Relaxed surfaces of MgO (Pm-3m)

Miller indices refer to the conventional cell with roughly a = 2.6 Å. A slab's termination, or an adsorbate's site, needn't be the most stable one. Unless it was free, the lattice is the bulk crystal's, which may come from another functional.

A (100) slab (12 Mg and 12 O atoms), relaxed in r2SCAN+rVV10 with the first 10 atoms held:
24
Lattice="3.6945 0 0 0 3.6945 0 0 0 29.9945" pbc="T T F"
Mg 0 0 12.385
Mg 1.847 1.847 12.385
O 1.847 0 13.691
O 0 1.847 13.691
Mg 0 0 14.997
Mg 1.847 1.847 14.997
O 1.847 0 16.303
O 0 1.847 16.303
Mg 0 0 17.61
Mg 1.847 1.847 17.61
Mg 0 0 7.467
O 1.847 0 8.153
O 0 1.847 8.153
Mg 1.847 1.847 8.828
Mg 0 0 10.101
O 1.847 0 11.073
O 0 1.847 11.073
O 1.847 0 18.922
O 0 1.847 18.922
Mg 1.847 1.847 19.893
Mg 0 0 21.167
O 1.847 0 21.841
O 0 1.847 21.841
Mg 1.847 1.847 22.528

A (100) slab (16 Mg and 16 O atoms), relaxed in r2SCAN+rVV10 with the first 10 atoms held:
32
Lattice="3.6945 0 0 0 3.6945 0 0 0 35.2193" pbc="T T F"
Mg 0 0 14.997
Mg 1.847 1.847 14.997
O 1.847 0 16.303
O 0 1.847 16.303
Mg 0 0 17.61
Mg 1.847 1.847 17.61
O 1.847 0 18.916
O 0 1.847 18.916
Mg 0 0 20.222
Mg 1.847 1.847 20.222
Mg 0 0 7.15
O 1.847 0 7.721
O 0 1.847 7.721
Mg 1.847 1.847 8.254
Mg 0 0 10.099
O 1.847 0 10.861
O 0 1.847 10.861
Mg 1.847 1.847 11.642
Mg 0 0 12.691
O 1.847 0 13.684
O 0 1.847 13.684
O 1.847 0 21.535
O 0 1.847 21.535
Mg 1.847 1.847 22.528
Mg 0 0 23.577
O 1.847 0 24.358
O 0 1.847 24.358
Mg 1.847 1.847 25.12
Mg 0 0 26.965
O 1.847 0 27.499
O 0 1.847 27.499
Mg 1.847 1.847 28.069

A (110) slab (8 Mg and 8 O atoms), relaxed in r2SCAN+rVV10 with the first 8 atoms held:
16
Lattice="2.6124 0 0 0 3.6945 0 0 0 27.2508" pbc="T T F"
O 1.306 0 10.855
Mg 0 1.847 10.855
Mg 0 0 12.702
O 1.306 1.847 12.702
O 1.306 0 14.549
Mg 0 1.847 14.549
Mg 0 0 16.396
O 1.306 1.847 16.396
O 1.306 0 7.161
Mg 0 1.847 7.197
Mg 0 0 8.99
O 1.306 1.847 9.001
O 1.306 0 18.25
Mg 0 1.847 18.261
Mg 0 0 20.053
O 1.306 1.847 20.09

A (211) slab (30 Mg and 30 O atoms), relaxed in r2SCAN+rVV10 with the first 32 atoms held:
60
Lattice="4.5248 0 0 0 7.389 0 0 0 30.3177" pbc="T T F"
Mg 1.508 0 11.426
O 3.771 0 11.426
Mg 1.508 3.695 11.426
O 3.771 3.695 11.426
Mg 0 1.847 12.493
O 2.262 1.847 12.493
Mg 0 5.542 12.493
O 2.262 5.542 12.493
O 0.754 0 13.559
Mg 3.017 0 13.559
O 0.754 3.695 13.559
Mg 3.017 3.695 13.559
Mg 1.508 1.847 14.626
O 3.771 1.847 14.626
Mg 1.508 5.542 14.626
O 3.771 5.542 14.626
Mg 0 0 15.692
O 2.262 0 15.692
Mg 0 3.695 15.692
O 2.262 3.695 15.692
O 0.754 1.847 16.759
Mg 3.017 1.847 16.759
O 0.754 5.542 16.759
Mg 3.017 5.542 16.759
Mg 1.508 0 17.825
O 3.771 0 17.825
Mg 1.508 3.695 17.825
O 3.771 3.695 17.825
Mg 0 1.847 18.892
O 2.262 1.847 18.892
Mg 0 5.542 18.892
O 2.262 5.542 18.892
O 2.326 6.812 6.406
Mg 4.44 6.841 6.504
O 0.334 1.127 7.487
Mg 2.481 1.072 7.527
Mg 1.965 5.812 8.132
O 4.242 5.762 8.15
O 3.046 2.727 8.612
Mg 0.793 2.744 8.668
Mg 0.015 0.05 9.252
O 2.242 0.014 9.292
O 1.439 4.508 9.617
Mg 3.609 4.482 9.617
O 0.743 1.798 10.404
Mg 2.983 1.775 10.383
O 0.765 3.744 19.913
Mg 3.05 3.767 19.935
O 0.069 1.034 20.7
Mg 2.424 1.06 20.701
O 3.791 5.528 21.026
Mg 1.494 5.492 21.066
Mg 0.715 2.797 21.65
O 2.987 2.815 21.705
Mg 4.068 7.119 22.186
O 1.791 7.169 22.168
O 1.174 4.414 22.83
Mg 3.552 4.47 22.79
Mg 1.593 6.09 23.813
O 3.708 6.119 23.911

A (211) slab (15 Mg and 15 O atoms), relaxed in r2SCAN+rVV10 with the first 14 atoms held:
30
Lattice="3.6945 0 0 0 4.5248 0 0 0 29.2512" pbc="T T F"
Mg 0 0 11.426
O 0 2.262 11.426
O 1.847 0.754 12.493
Mg 1.847 3.017 12.493
Mg 0 1.508 13.559
O 0 3.771 13.559
Mg 1.847 0 14.626
O 1.847 2.262 14.626
O 0 0.754 15.692
Mg 0 3.017 15.692
Mg 1.847 1.508 16.759
O 1.847 3.771 16.759
Mg 0 0 17.825
O 0 2.262 17.825
Mg 0 0.124 6.042
O 0 2.181 5.966
Mg 1.847 2.337 6.649
O 1.847 4.465 6.664
Mg 1.847 0.037 8.66
O 1.847 2.229 8.659
Mg 0 2.263 9.461
O 0 4.504 9.45
O 0 0.021 19.801
Mg 0 2.262 19.79
O 1.847 2.296 20.592
Mg 1.847 4.488 20.592
O 1.847 0.06 22.588
Mg 1.847 2.187 22.602
Mg 0 4.401 23.209
O 0 2.344 23.285

A (221) slab (30 Mg and 30 O atoms), relaxed in r2SCAN+rVV10 with the first 22 atoms held:
60
Lattice="5.8415 0 0 -2.3366 7.0098 0 0 0 27.3821" pbc="T T F"
Mg 1.168 0.389 11.514
Mg 0 3.894 11.514
O 1.752 2.531 11.949
O 0.584 6.036 11.949
Mg 3.505 1.168 12.385
Mg 2.337 4.673 12.385
O 4.089 3.31 12.82
O 2.921 6.815 12.82
Mg 0 1.947 13.256
Mg -1.168 5.452 13.256
O 1.752 0.584 13.691
O 0.584 4.089 13.691
Mg 2.337 2.726 14.126
Mg 1.168 6.231 14.126
O 4.089 1.363 14.562
O 2.921 4.868 14.562
Mg 0 0 14.997
Mg -1.168 3.505 14.997
O 0.584 2.142 15.433
O -0.584 5.647 15.433
Mg 2.337 0.779 15.868
Mg 1.168 4.284 15.868
Mg -1.804 5.862 6.349
O 2.253 5.059 6.488
O 1.713 0.285 6.565
Mg 1.213 6.705 6.751
Mg 3.379 3.159 7.094
O -1.017 4.411 7.301
O 4.165 1.389 7.484
Mg 0.869 4.269 7.854
Mg 2.212 0.896 8.436
O 2.02 2.867 8.536
O 0.683 6.021 8.75
Mg -0.561 1.741 9.038
Mg -1.207 5.332 9.181
O 0.625 0.287 9.648
O -0.646 3.525 9.813
Mg 3.09 3.064 10.203
Mg 1.876 6.404 10.193
O 3.788 1.257 10.468
O 3.087 4.965 10.65
O 3.923 3.213 16.732
O 3.222 6.922 16.914
Mg 5.134 1.774 17.189
Mg 3.92 5.114 17.179
O 1.815 4.653 17.569
O 2.88 0.881 17.735
Mg 2.376 2.846 18.201
Mg 1.729 6.437 18.344
O 0.486 2.157 18.632
O -0.851 5.311 18.846
Mg 1.293 0.272 18.947
Mg 0.299 3.909 19.528
O 2.844 6.789 19.898
O 2.185 3.767 20.081
Mg 3.63 5.019 20.288
Mg -0.045 1.473 20.632
O 1.792 0.884 20.817
O 4.757 3.119 20.894
Mg 2.972 2.316 21.033

A (110) slab (11 Mg and 11 O atoms), relaxed in r2SCAN+rVV10 with the first 6 atoms held:
22
Lattice="2.6124 0 0 0 3.6945 0 0 0 32.7925" pbc="T T F"
O 1.306 0 14.549
Mg 0 1.847 14.549
Mg 0 0 16.396
O 1.306 1.847 16.396
O 1.306 0 18.244
Mg 0 1.847 18.244
O 1.306 0 7.157
Mg 0 1.847 7.193
Mg 0 0 8.986
O 1.306 1.847 8.996
O 1.306 0 10.85
Mg 0 1.847 10.851
Mg 0 0 12.699
O 1.306 1.847 12.7
Mg 0 0 20.093
O 1.306 1.847 20.093
O 1.306 0 21.943
Mg 0 1.847 21.942
Mg 0 0 23.807
O 1.306 1.847 23.796
O 1.306 0 25.636
Mg 0 1.847 25.6

A (100) slab (12 Mg and 12 O atoms), relaxed in r2SCAN+rVV10 with the first 10 atoms held:
24
Lattice="3.702 0 0 0 3.702 0 0 0 30.0263" pbc="T T F"
Mg 0 0 12.395
Mg 1.851 1.851 12.395
O 1.851 0 13.704
O 0 1.851 13.704
Mg 0 0 15.013
Mg 1.851 1.851 15.013
O 1.851 0 16.322
O 0 1.851 16.322
Mg 0 0 17.631
Mg 1.851 1.851 17.631
Mg 0 0 7.475
O 1.851 0 8.156
O 0 1.851 8.156
Mg 1.851 1.851 8.827
Mg 0 0 10.113
O 1.851 0 11.083
O 0 1.851 11.083
O 1.851 0 18.943
O 0 1.851 18.943
Mg 1.851 1.851 19.913
Mg 0 0 21.2
O 1.851 0 21.87
O 0 1.851 21.87
Mg 1.851 1.851 22.552

A (100) slab (6 Mg and 6 O atoms), relaxed in r2SCAN+rVV10 with the first 4 atoms held:
12
Lattice="2.6177 0 0 0 2.6177 0 0 0 28.7174" pbc="T T F"
Mg 0 0 12.395
O 1.309 1.309 13.704
Mg 0 0 15.013
O 1.309 1.309 16.322
Mg 0 0 7.156
O 1.309 1.309 8.356
Mg 0 0 9.783
O 1.309 1.309 10.981
Mg 0 0 17.901
O 1.309 1.309 18.72
Mg 0 0 21.069
O 1.309 1.309 21.324

A (100) slab (6 Mg and 6 O atoms), relaxed in r2SCAN+rVV10 with the first 4 atoms held:
12
Lattice="2.6177 0 0 0 2.6177 0 0 0 28.7174" pbc="T T F"
Mg 0 0 12.395
O 1.309 1.309 13.704
Mg 0 0 15.013
O 1.309 1.309 16.322
Mg 0 0 7.158
O 1.309 1.309 8.379
Mg 0 0 9.783
O 1.309 1.309 11.001
Mg 0 0 17.864
O 1.309 1.309 18.693
Mg 0 0 20.969
O 1.309 1.309 21.236
